Relaxed point defects in Ti9B4C7 (R-3m)

Each is one defect in a periodic cell, named by the atoms that it adds and removes. Nearby atoms may have rearranged, and its site needn't be the most stable one. Unless it was free, the lattice is the bulk crystal's, which may come from another functional.

Cu in place of one Ti atom (B28C49CuTi62), relaxed in r2SCAN:
140
Lattice="-7.633 -2.6441 0 6.1064 -5.2883 0 13.7393 -9.6952 23.9325" pbc="T T T"
B 0.005 -7.049 1.589
B 3.056 -7.048 1.619
B -1.524 -6.169 1.551
B 1.523 -6.173 1.569
B 4.579 -6.168 1.551
B -4.583 -4.406 1.619
B -1.525 -4.41 1.619
B 1.527 -4.407 1.612
B 4.576 -4.404 1.59
B -6.107 -3.528 1.55
B -3.053 -3.525 1.558
B -0.001 -3.52 1.569
B 3.059 -3.527 1.568
B 0 -1.768 1.588
Ti 1.506 -7.945 3.297
Ti -3.031 -5.298 3.297
Ti -0.015 -5.3 3.299
Ti 3.072 -5.294 3.299
Ti -1.527 -2.619 3.297
Ti 1.524 -2.623 3.299
Cu 6.106 -5.288 3.471
C 0.042 -8.84 4.481
C 3.054 -8.813 4.45
C 1.512 -6.171 4.459
C 4.536 -6.192 4.481
C -1.524 -6.119 4.482
C 0.005 -3.511 4.46
C 3.063 -3.536 4.459
Ti -0.004 -7.05 5.74
Ti 6.108 -7.046 5.741
Ti 1.527 -4.405 5.744
Ti 4.582 -4.407 5.741
Ti 1.528 -9.695 5.757
Ti 3.051 -7.049 5.757
Ti -1.525 -4.404 5.756
C 1.53 -7.93 6.972
C 4.579 -7.935 6.973
C 7.636 -7.934 6.978
C -3.056 -5.285 6.972
C 0.001 -5.284 6.978
C 3.05 -5.288 6.978
C 6.107 -5.287 6.956
Ti 3.053 -8.812 8.241
Ti 6.11 -8.813 8.231
Ti 9.158 -8.815 8.231
Ti -1.522 -6.169 8.233
Ti 1.525 -6.165 8.231
Ti 4.578 -6.165 8.233
Ti 7.631 -6.172 8.233
C 1.526 -9.693 9.473
C 4.578 -9.696 9.473
C 7.633 -9.695 9.474
C -0.002 -7.05 9.469
C 3.056 -7.051 9.473
C 6.108 -7.049 9.47
C 4.581 -4.408 9.469
Ti 3.053 -10.577 10.726
Ti 6.106 -10.575 10.728
Ti 9.159 -10.577 10.728
Ti 1.526 -7.932 10.726
Ti 4.58 -7.931 10.726
Ti 7.634 -7.932 10.728
Ti 6.106 -5.288 10.726
C 4.58 -11.459 11.968
C 7.632 -11.458 11.967
C 3.053 -8.814 11.968
C 6.106 -8.813 11.967
C 9.16 -8.813 11.968
C 4.58 -6.169 11.968
C 7.632 -6.169 11.968
Ti 6.106 -12.339 13.222
Ti 4.579 -9.695 13.222
Ti 7.633 -9.695 13.223
Ti 10.686 -9.696 13.222
Ti 3.053 -7.052 13.222
Ti 6.107 -7.051 13.223
Ti 9.16 -7.052 13.222
C 7.633 -13.221 14.463
C 6.107 -10.577 14.462
C 9.159 -10.577 14.462
C 12.212 -10.577 14.462
C 4.58 -7.933 14.463
C 7.632 -7.932 14.462
C 10.686 -7.932 14.462
Ti 4.579 -11.459 15.713
Ti 7.633 -11.459 15.713
Ti 10.686 -11.458 15.713
Ti 13.74 -11.459 15.713
Ti 3.054 -8.814 15.713
Ti 6.106 -8.815 15.713
Ti 9.16 -8.814 15.714
C 6.106 -12.339 16.958
C 9.16 -12.341 16.959
C 12.212 -12.34 16.959
C 15.265 -12.34 16.958
C 4.579 -9.696 16.959
C 7.633 -9.695 16.959
C 10.686 -9.696 16.958
Ti 7.633 -13.221 18.189
Ti 10.686 -13.222 18.189
Ti 13.739 -13.221 18.189
Ti 6.106 -10.579 18.189
Ti 9.159 -10.578 18.19
Ti 12.212 -10.578 18.19
Ti 10.687 -7.934 18.19
C 9.159 -14.104 19.462
C 12.213 -14.103 19.463
C 7.632 -11.459 19.46
C 10.686 -11.458 19.462
C 13.74 -11.459 19.462
C 9.16 -8.815 19.463
C 12.212 -8.815 19.46
Ti 10.686 -14.983 20.636
Ti 13.739 -14.986 20.636
Ti 6.107 -12.34 20.637
Ti 9.161 -12.342 20.637
Ti 12.211 -12.342 20.637
Ti 15.265 -12.34 20.635
Ti 10.686 -9.697 20.636
B 12.212 -15.864 22.294
B 7.634 -13.221 22.294
B 10.686 -13.221 22.289
B 13.74 -13.222 22.295
B 16.792 -13.221 22.296
B 9.159 -10.577 22.295
B 12.212 -10.579 22.295
B 9.16 -14.103 22.353
B 12.212 -14.102 22.352
B 15.266 -14.103 22.354
B 18.317 -14.103 22.353
B 7.633 -11.458 22.353
B 10.685 -11.46 22.353
B 13.74 -11.46 22.354
Ti 10.694 -14.983 23.928
Ti 13.738 -14.988 23.927
Ti 16.796 -14.983 23.927
Ti 6.107 -12.339 23.914
Ti 9.157 -12.346 23.927
Ti 12.209 -12.334 23.927
Ti 15.263 -12.337 23.927

Cu in place of one B atom (B27C49CuTi63), relaxed in r2SCAN:
140
Lattice="-7.633 -2.6441 0 6.1064 -5.2883 0 13.7393 -9.6952 23.9325" pbc="T T T"
B 2.921 -7.134 1.627
B -0.024 -7.045 1.633
B 1.497 -6.185 1.569
Cu 4.58 -6.169 1.613
B -1.525 -6.136 1.57
B -4.58 -4.407 1.628
B -1.509 -4.388 1.633
B 1.534 -4.431 1.633
B 4.575 -4.251 1.629
B -6.081 -3.52 1.569
B -3.061 -3.55 1.568
B 0.029 -3.543 1.569
B 3.036 -3.506 1.569
B 0.138 -1.836 1.627
Ti 1.527 -7.938 3.295
Ti -3.059 -5.282 3.296
Ti 0 -5.287 3.295
Ti 3.01 -5.264 3.332
Ti 6.149 -5.259 3.332
Ti -1.523 -2.692 3.333
Ti 1.534 -2.639 3.295
C 4.58 -6.169 4.437
C 0.004 -8.813 4.481
C 3.052 -8.817 4.481
C -1.523 -6.166 4.481
C 1.523 -6.166 4.481
C 0 -3.529 4.481
C 3.051 -3.521 4.481
Ti 1.527 -9.694 5.762
Ti 6.108 -7.051 5.76
Ti 0.002 -7.047 5.764
Ti 3.05 -7.049 5.76
Ti -1.525 -4.408 5.764
Ti 1.524 -4.404 5.763
Ti 4.581 -4.403 5.759
C 1.529 -7.93 6.978
C 4.58 -7.929 6.982
C 7.631 -7.93 6.979
C -3.053 -5.29 6.979
C 0 -5.288 6.984
C 3.055 -5.288 6.982
C 6.105 -5.288 6.982
Ti 3.053 -8.812 8.237
Ti 6.104 -8.812 8.238
Ti 9.16 -8.813 8.236
Ti -1.525 -6.17 8.237
Ti 1.528 -6.167 8.237
Ti 4.58 -6.168 8.231
Ti 7.632 -6.168 8.237
C 1.527 -9.695 9.476
C 4.58 -9.694 9.476
C 7.634 -9.695 9.476
C 0 -7.051 9.476
C 3.053 -7.051 9.477
C 6.107 -7.05 9.477
C 4.58 -4.406 9.477
Ti 3.053 -10.577 10.724
Ti 6.106 -10.576 10.726
Ti 9.16 -10.576 10.724
Ti 1.527 -7.932 10.724
Ti 4.58 -7.931 10.724
Ti 7.632 -7.931 10.724
Ti 6.106 -5.288 10.724
C 4.58 -11.458 11.969
C 7.633 -11.458 11.969
C 3.053 -8.814 11.969
C 6.106 -8.814 11.969
C 9.16 -8.813 11.969
C 4.58 -6.17 11.968
C 7.633 -6.17 11.969
Ti 6.106 -12.34 13.217
Ti 4.58 -9.695 13.217
Ti 7.633 -9.695 13.216
Ti 10.686 -9.695 13.217
Ti 3.054 -7.051 13.217
Ti 6.107 -7.051 13.217
Ti 9.16 -7.051 13.216
C 7.633 -13.221 14.461
C 6.106 -10.577 14.461
C 9.159 -10.577 14.461
C 12.213 -10.577 14.461
C 4.579 -7.933 14.46
C 7.633 -7.933 14.461
C 10.687 -7.933 14.46
Ti 4.579 -11.459 15.706
Ti 7.632 -11.459 15.706
Ti 10.686 -11.459 15.706
Ti 13.74 -11.458 15.705
Ti 3.053 -8.815 15.706
Ti 6.107 -8.815 15.706
Ti 9.16 -8.815 15.706
C 6.107 -12.34 16.955
C 9.16 -12.34 16.955
C 12.212 -12.34 16.955
C 15.265 -12.34 16.954
C 4.579 -9.696 16.955
C 7.633 -9.696 16.954
C 10.686 -9.695 16.954
Ti 7.632 -13.222 18.18
Ti 10.687 -13.221 18.181
Ti 13.74 -13.222 18.181
Ti 6.106 -10.578 18.182
Ti 9.159 -10.579 18.182
Ti 12.213 -10.578 18.183
Ti 10.687 -7.935 18.18
C 9.159 -14.103 19.459
C 12.213 -14.103 19.457
C 7.632 -11.46 19.457
C 10.687 -11.458 19.456
C 13.738 -11.458 19.457
C 9.16 -8.815 19.457
C 12.212 -8.816 19.456
Ti 10.686 -14.987 20.627
Ti 13.739 -14.985 20.628
Ti 6.106 -12.341 20.631
Ti 9.16 -12.34 20.627
Ti 12.213 -12.342 20.631
Ti 15.264 -12.341 20.627
Ti 10.685 -9.697 20.631
B 12.211 -15.863 22.282
B 9.159 -14.103 22.344
B 12.213 -14.104 22.349
B 15.264 -14.103 22.349
B 7.634 -13.224 22.284
B 10.683 -13.221 22.284
B 13.742 -13.222 22.281
B 16.794 -13.219 22.284
B 7.633 -11.457 22.349
B 9.157 -10.579 22.282
B 12.213 -10.577 22.311
B 18.318 -14.103 22.354
B 10.686 -11.459 22.354
B 13.739 -11.458 22.354
Ti 10.684 -14.975 23.921
Ti 13.739 -14.984 23.924
Ti 16.75 -14.96 23.896
Ti 12.214 -12.388 23.896
Ti 6.148 -12.315 23.896
Ti 9.153 -12.345 23.921
Ti 15.274 -12.342 23.921

Cu in place of one C atom (B28C48CuTi63), relaxed in r2SCAN:
140
Lattice="-7.633 -2.6441 0 6.1064 -5.2883 0 13.7393 -9.6952 23.9325" pbc="T T T"
Ti -3.053 -5.288 0
Ti 0 -5.288 -0.001
Ti 3.053 -5.288 0
Ti -4.58 -2.644 0
Ti -1.526 -2.645 0
Ti 1.527 -2.645 0.001
Ti 0 -0.001 0
B -0.001 -7.051 1.626
B 3.054 -7.052 1.629
B -1.527 -6.169 1.562
B 1.527 -6.17 1.562
B 4.58 -6.169 1.562
B -4.58 -4.407 1.627
B -1.526 -4.406 1.626
B 1.527 -4.407 1.627
B 4.58 -4.406 1.628
B -6.106 -3.525 1.563
B -3.053 -3.525 1.563
B 0.001 -3.525 1.562
B 3.053 -3.525 1.563
B 0.001 -1.763 1.628
Ti 1.53 -7.93 3.272
Ti -3.054 -5.292 3.273
Ti 0.001 -5.287 3.276
Ti 3.054 -5.288 3.271
Ti 6.106 -5.289 3.272
Ti -1.528 -2.642 3.272
Ti 1.525 -2.641 3.271
C 3.052 -8.813 4.449
C -1.525 -6.168 4.444
C 1.525 -6.168 4.444
C 4.581 -6.169 4.446
C 0 -3.528 4.444
C 0 -8.814 4.45
C 3.055 -3.524 4.45
Ti 1.525 -9.696 5.697
Ti 0 -7.055 5.703
Ti 3.057 -7.052 5.713
Ti 6.106 -7.045 5.712
Ti -1.529 -4.403 5.704
Ti 1.531 -4.406 5.703
Ti 4.576 -4.409 5.712
C 4.579 -7.933 6.942
C 3.053 -5.288 6.942
C 6.107 -5.289 6.943
C 1.53 -7.929 6.951
C 7.63 -7.931 6.951
C -3.052 -5.292 6.951
C 0 -5.287 6.951
Ti 6.104 -8.813 8.15
Ti -1.525 -6.172 8.149
Ti 1.529 -6.168 8.15
Ti 3.036 -8.825 8.17
Ti 9.158 -8.792 8.171
Ti 4.581 -6.169 8.204
Ti 7.651 -6.179 8.17
C 1.527 -9.695 9.448
C 4.583 -9.71 9.439
C 7.619 -9.691 9.438
C 0.011 -7.041 9.438
C 3.056 -7.049 9.46
C 6.103 -7.049 9.459
C 4.579 -4.411 9.46
Ti 9.018 -10.497 10.577
Ti 4.582 -8.095 10.576
Ti 6.246 -5.206 10.577
Ti 3.03 -10.623 10.71
Ti 6.106 -10.577 10.701
Ti 1.579 -7.93 10.71
Ti 7.605 -7.888 10.711
C 4.581 -11.475 11.963
C 7.647 -11.448 11.964
C 3.052 -8.797 11.97
C 6.091 -8.806 11.963
C 9.175 -8.821 11.97
Cu 4.58 -6.17 11.966
C 7.619 -6.179 11.969
Ti 6.054 -12.342 13.222
Ti 7.661 -9.74 13.222
Ti 4.603 -9.649 13.223
Ti 9.16 -7.051 13.231
Ti 10.684 -9.533 13.356
Ti 2.913 -7.133 13.355
Ti 6.248 -7.131 13.356
C 7.622 -13.231 14.494
C 6.106 -10.577 14.485
C 9.163 -10.579 14.473
C 12.21 -10.579 14.472
C 4.58 -7.929 14.473
C 7.647 -7.937 14.495
C 10.683 -7.918 14.494
Ti 10.685 -11.459 15.729
Ti 13.737 -11.46 15.783
Ti 4.597 -11.447 15.763
Ti 7.615 -11.449 15.763
Ti 3.052 -8.811 15.784
Ti 6.108 -8.835 15.762
Ti 9.162 -8.814 15.783
C 6.103 -12.343 16.982
C 9.159 -12.339 16.99
C 12.213 -12.34 16.991
C 15.266 -12.34 16.982
C 4.579 -9.692 16.981
C 7.636 -9.696 16.982
C 10.687 -9.695 16.99
Ti 7.633 -13.217 18.23
Ti 10.69 -13.218 18.22
Ti 13.735 -13.222 18.229
Ti 6.108 -10.576 18.235
Ti 9.16 -10.583 18.221
Ti 12.209 -10.576 18.219
Ti 10.688 -7.936 18.229
C 9.158 -14.104 19.488
C 12.211 -14.104 19.482
C 7.633 -11.457 19.482
C 10.685 -11.458 19.487
C 13.741 -11.459 19.488
C 9.159 -8.811 19.488
C 12.214 -8.815 19.484
Ti 10.687 -14.98 20.66
Ti 13.741 -14.986 20.662
Ti 6.103 -12.341 20.661
Ti 9.16 -12.339 20.66
Ti 12.212 -12.34 20.662
Ti 15.265 -12.341 20.656
Ti 10.688 -9.698 20.661
B 12.213 -15.865 22.305
B 7.633 -13.22 22.307
B 10.686 -13.222 22.305
B 13.739 -13.22 22.306
B 16.792 -13.221 22.306
B 9.159 -10.577 22.305
B 12.212 -10.576 22.304
B 9.16 -14.103 22.371
B 12.213 -14.102 22.369
B 15.265 -14.103 22.371
B 18.319 -14.102 22.37
B 7.633 -11.458 22.369
B 10.686 -11.459 22.37
B 13.739 -11.457 22.371
